Relaxed structures from a DFT study of AlHMe2 adsorbed on Si0.5Ge0.5(100)-(2×1), with one H on each dimer atom

They can include metastable forms and reference structures, such as a clean host or a free molecule. Learned potentials proposed many of the starting structures, and made any amorphous part.

A slab (AlC2Ge28H31Si28), relaxed in r2SCAN+rVV10 with the first 32 atoms held:
90
Lattice="11.0667 0 0 0 11.0667 0 0 0 32" pbc="T T F"
H 3.598 0.842 5.015
H 9.121 0.841 5.006
H 4.704 1.916 5.021
H 10.257 1.954 5.036
H 0.807 3.582 5.037
H 6.372 3.599 5.017
H 1.93 4.685 5.029
H 7.483 4.721 5.046
H 9.133 6.326 5.044
H 3.584 6.371 5
H 4.724 7.489 5.036
H 10.237 7.505 5.044
H 0.831 9.102 5.049
H 6.342 9.119 5.042
H 1.928 10.234 5.017
H 7.467 10.225 5.018
Ge 2.767 0 5.959
Ge 8.3 0 5.959
Si 0 2.767 5.959
Ge 5.533 2.767 5.959
Ge 2.767 5.533 5.959
Si 8.3 5.533 5.959
Si 0 8.3 5.959
Si 5.533 8.3 5.959
Si 1.383 1.383 7.343
Ge 6.917 1.383 7.343
Si 4.15 4.15 7.343
Ge 9.683 4.15 7.343
Si 1.383 6.917 7.343
Si 6.917 6.917 7.343
Ge 4.15 9.683 7.343
Ge 9.683 9.683 7.343
Si 2.724 2.808 8.673
Si 0.052 5.513 8.702
Ge 5.533 5.534 8.723
Ge 2.754 8.277 8.743
Si 8.257 8.303 8.687
Si 5.549 11.046 8.713
Ge 11.064 0.046 8.761
Ge 8.332 2.741 8.787
Ge 4.119 1.386 9.981
Ge 9.665 6.899 9.982
Si 1.37 4.13 10.136
Si 6.934 4.164 10.062
Si 1.396 9.703 10.056
Si 9.714 1.398 10.231
Ge 4.163 6.919 10.226
Ge 6.901 9.661 10.168
Ge 5.537 2.771 11.365
Si 8.287 5.542 11.357
Ge 11.047 8.327 11.359
Si 2.767 11.063 11.353
Si 0.038 2.767 11.578
Ge 2.732 5.491 11.62
Si 5.537 8.302 11.646
Ge 8.335 11.054 11.631
Si 1.456 1.291 12.82
Si 6.998 6.841 12.841
Si 4.087 9.783 12.828
Ge 6.83 1.432 12.931
Ge 4.22 4.064 12.947
Ge 9.633 4.234 12.851
Ge 1.274 6.976 12.919
Si 9.773 9.608 12.908
Si 4.994 0.457 14.113
Si 6.069 5.07 14.079
Si 10.517 6.049 14.137
H 4.296 7.004 14.141
Ge 8.8 7.783 14.124
Ge 2.244 8.892 14.069
Si 0.486 10.61 14.075
Ge 3.256 2.17 14.15
Ge 7.781 3.314 14.16
H 5.343 0.048 15.504
H 5.765 5.446 15.514
H 10.851 5.654 15.536
H 2.661 8.536 15.541
H 0.146 11.019 15.469
H 2.83 2.506 15.586
H 8.197 2.965 15.599
H 8.382 8.153 15.554
Al 4.162 6.957 15.746
H 2.34 5.121 15.759
H 5.97 8.744 16.192
C 2.902 5.672 16.518
C 5.329 8.112 16.811
H 3.421 4.931 17.134
H 2.172 6.166 17.166
H 5.985 7.522 17.459
H 4.751 8.773 17.463

A slab (AlC2Ge28H31Si28), relaxed in r2SCAN+rVV10 with the first 32 atoms held:
90
Lattice="11.0667 0 0 0 11.0667 0 0 0 32" pbc="T T F"
H 3.598 0.842 5.015
H 9.121 0.841 5.006
H 4.704 1.916 5.021
H 10.257 1.954 5.036
H 0.807 3.582 5.037
H 6.372 3.599 5.017
H 1.93 4.685 5.029
H 7.483 4.721 5.046
H 9.133 6.326 5.044
H 3.584 6.371 5
H 4.724 7.489 5.036
H 10.237 7.505 5.044
H 0.831 9.102 5.049
H 6.342 9.119 5.042
H 1.928 10.234 5.017
H 7.467 10.225 5.018
Ge 2.767 0 5.959
Ge 8.3 0 5.959
Si 0 2.767 5.959
Ge 5.533 2.767 5.959
Ge 2.767 5.533 5.959
Si 8.3 5.533 5.959
Si 0 8.3 5.959
Si 5.533 8.3 5.959
Si 1.383 1.383 7.343
Ge 6.917 1.383 7.343
Si 4.15 4.15 7.343
Ge 9.683 4.15 7.343
Si 1.383 6.917 7.343
Si 6.917 6.917 7.343
Ge 4.15 9.683 7.343
Ge 9.683 9.683 7.343
Si 2.723 2.806 8.673
Si 0.05 5.511 8.703
Ge 5.533 5.534 8.72
Ge 2.753 8.279 8.743
Si 8.258 8.305 8.686
Si 5.551 11.046 8.714
Ge 11.064 0.045 8.762
Ge 8.334 2.739 8.789
Ge 4.116 1.382 9.981
Ge 9.666 6.904 9.982
Si 1.363 4.122 10.134
Si 6.934 4.164 10.059
Si 1.395 9.702 10.059
Si 9.716 1.397 10.234
Ge 4.163 6.919 10.223
Ge 6.911 9.669 10.169
Ge 5.53 2.776 11.359
Si 8.277 5.551 11.352
Ge 11.053 8.322 11.365
Si 2.774 11.055 11.358
Si 0.036 2.76 11.587
Ge 2.725 5.487 11.61
Si 5.541 8.309 11.638
Ge 8.344 11.057 11.642
Si 1.468 1.29 12.823
Ge 9.639 4.25 12.838
Si 6.989 6.843 12.842
Si 4.085 9.77 12.836
Ge 6.817 1.427 12.921
Ge 4.221 4.075 12.942
Ge 1.289 6.981 12.924
Si 9.776 9.599 12.916
Si 0.519 10.583 14.043
Si 4.99 0.454 14.113
H 9.783 1.405 14.127
Ge 3.264 2.177 14.15
Ge 7.762 3.338 14.101
Si 6.046 5.093 14.115
Si 10.526 6.052 14.134
Ge 8.798 7.775 14.127
Ge 2.275 8.864 14.123
H 5.34 0.043 15.503
H 5.707 5.5 15.51
H 10.862 5.657 15.532
H 0.222 10.95 15.482
H 2.849 2.52 15.587
H 8.194 2.975 15.566
H 8.372 8.132 15.557
H 2.683 8.514 15.563
Al 9.711 1.396 15.737
H 7.864 10.66 15.854
H 0.425 3.235 16.072
C 8.469 0.141 16.582
C 10.909 2.584 16.728
H 8.999 10.464 17.185
H 7.776 0.657 17.254
H 0.553 2.016 17.336
H 10.351 3.229 17.413

A slab (AlC2Ge28H31Si28), relaxed in r2SCAN+rVV10 with the first 32 atoms held:
90
Lattice="11.0667 0 0 0 11.0667 0 0 0 32" pbc="T T F"
H 3.598 0.842 5.015
H 9.121 0.841 5.006
H 4.704 1.916 5.021
H 10.257 1.954 5.036
H 0.807 3.582 5.037
H 6.372 3.599 5.017
H 1.93 4.685 5.029
H 7.483 4.721 5.046
H 9.133 6.326 5.044
H 3.584 6.371 5
H 4.724 7.489 5.036
H 10.237 7.505 5.044
H 0.831 9.102 5.049
H 6.342 9.119 5.042
H 1.928 10.234 5.017
H 7.467 10.225 5.018
Ge 2.767 0 5.959
Ge 8.3 0 5.959
Si 0 2.767 5.959
Ge 5.533 2.767 5.959
Ge 2.767 5.533 5.959
Si 8.3 5.533 5.959
Si 0 8.3 5.959
Si 5.533 8.3 5.959
Si 1.383 1.383 7.343
Ge 6.917 1.383 7.343
Si 4.15 4.15 7.343
Ge 9.683 4.15 7.343
Si 1.383 6.917 7.343
Si 6.917 6.917 7.343
Ge 4.15 9.683 7.343
Ge 9.683 9.683 7.343
Si 2.725 2.806 8.675
Si 0.05 5.513 8.703
Ge 5.534 5.535 8.719
Ge 2.755 8.278 8.74
Si 8.257 8.304 8.691
Si 5.55 11.046 8.716
Ge 11.063 0.045 8.759
Ge 8.333 2.738 8.785
Ge 4.117 1.383 9.987
Ge 9.664 6.9 9.987
Si 1.368 4.128 10.135
Si 6.934 4.161 10.054
Si 1.395 9.701 10.052
Si 9.711 1.394 10.229
Ge 4.17 6.926 10.22
Ge 6.906 9.668 10.175
Ge 5.534 2.78 11.363
Si 8.281 5.536 11.354
Ge 11.055 8.325 11.362
Si 2.762 11.058 11.356
Si 0.034 2.76 11.575
Ge 2.736 5.497 11.606
Si 5.539 8.31 11.649
Ge 8.337 11.06 11.644
Si 1.455 1.291 12.82
Ge 9.634 4.23 12.847
Si 6.985 6.828 12.837
Si 4.072 9.774 12.834
Ge 6.834 1.452 12.931
Ge 4.223 4.082 12.941
Ge 1.296 6.987 12.92
Si 9.79 9.617 12.912
Si 4.987 0.467 14.075
Ge 3.249 2.19 14.142
Si 6.063 5.074 14.114
Si 10.554 6.024 14.134
Ge 8.826 7.753 14.069
Ge 2.264 8.876 14.127
H 6.777 9.635 14.122
Si 0.517 10.593 14.076
Ge 7.778 3.332 14.165
H 5.292 0.096 15.511
H 5.72 5.479 15.508
H 10.89 5.629 15.533
H 8.397 8.121 15.533
H 0.182 11.005 15.471
H 2.816 2.539 15.575
H 8.186 2.998 15.607
H 2.655 8.536 15.572
Al 6.895 9.661 15.73
H 8.728 0.418 15.781
H 5.085 7.863 16.127
C 8.147 10.936 16.528
C 5.721 8.483 16.763
H 7.622 0.612 17.136
H 8.861 10.434 17.188
H 6.293 7.809 17.406
H 5.061 9.06 17.417

A slab (AlC2Ge28H31Si28), relaxed in r2SCAN+rVV10 with the first 32 atoms held:
90
Lattice="11.0667 0 0 0 11.0667 0 0 0 32" pbc="T T F"
H 3.598 0.842 5.015
H 9.121 0.841 5.006
H 4.704 1.916 5.021
H 10.257 1.954 5.036
H 0.807 3.582 5.037
H 6.372 3.599 5.017
H 1.93 4.685 5.029
H 7.483 4.721 5.046
H 9.133 6.326 5.044
H 3.584 6.371 5
H 4.724 7.489 5.036
H 10.237 7.505 5.044
H 0.831 9.102 5.049
H 6.342 9.119 5.042
H 1.928 10.234 5.017
H 7.467 10.225 5.018
Ge 2.767 0 5.959
Ge 8.3 0 5.959
Si 0 2.767 5.959
Ge 5.533 2.767 5.959
Ge 2.767 5.533 5.959
Si 8.3 5.533 5.959
Si 0 8.3 5.959
Si 5.533 8.3 5.959
Si 1.383 1.383 7.343
Ge 6.917 1.383 7.343
Si 4.15 4.15 7.343
Ge 9.683 4.15 7.343
Si 1.383 6.917 7.343
Si 6.917 6.917 7.343
Ge 4.15 9.683 7.343
Ge 9.683 9.683 7.343
Si 2.725 2.806 8.675
Si 0.05 5.513 8.703
Ge 5.534 5.535 8.719
Ge 2.755 8.278 8.741
Si 8.257 8.304 8.691
Si 5.55 11.046 8.716
Ge 11.063 0.045 8.759
Ge 8.333 2.738 8.785
Ge 4.117 1.382 9.987
Ge 9.664 6.899 9.987
Si 1.368 4.128 10.135
Si 6.933 4.161 10.055
Si 1.395 9.701 10.053
Si 9.712 1.394 10.229
Ge 4.17 6.926 10.22
Ge 6.906 9.667 10.175
Ge 5.534 2.78 11.363
Si 8.281 5.536 11.355
Ge 11.055 8.324 11.361
Si 2.762 11.057 11.357
Si 0.034 2.759 11.575
Ge 2.736 5.497 11.607
Si 5.539 8.309 11.65
Ge 8.337 11.06 11.643
Si 1.454 1.291 12.82
Ge 9.635 4.229 12.847
Si 6.984 6.827 12.838
Si 4.072 9.773 12.837
Ge 6.834 1.45 12.931
Ge 4.223 4.081 12.942
Ge 1.296 6.987 12.92
Si 9.789 9.616 12.91
Si 4.988 0.467 14.077
Ge 3.25 2.189 14.142
Si 6.064 5.072 14.115
Si 10.554 6.024 14.134
Ge 8.826 7.753 14.07
Ge 2.261 8.877 14.128
H 6.792 9.648 14.13
Si 0.515 10.594 14.076
Ge 7.779 3.33 14.164
H 5.293 0.096 15.512
H 5.722 5.475 15.509
H 10.89 5.63 15.533
H 8.399 8.121 15.535
H 0.178 11.004 15.47
H 2.817 2.538 15.575
H 8.188 2.994 15.607
H 2.65 8.535 15.574
Al 6.894 9.648 15.739
H 8.721 0.406 15.84
H 5.073 7.851 16.085
C 8.128 10.918 16.572
C 5.699 8.462 16.738
H 7.59 0.589 17.175
H 8.831 10.414 17.241
H 6.259 7.779 17.384
H 5.03 9.035 17.387

The free adsorbate (AlC2H7), relaxed in r2SCAN+rVV10:
10
AlC2H7
Al 0.051 0.033 -0.702
H 0.16 0.11 -2.288
C 1.111 1.261 0.377
H 1.194 0.96 1.423
H 0.652 2.257 0.37
H 2.121 1.396 -0.019
C -1.142 -1.285 0.096
H -1.33 -1.116 1.158
H -2.107 -1.329 -0.417
H -0.71 -2.288 0.003
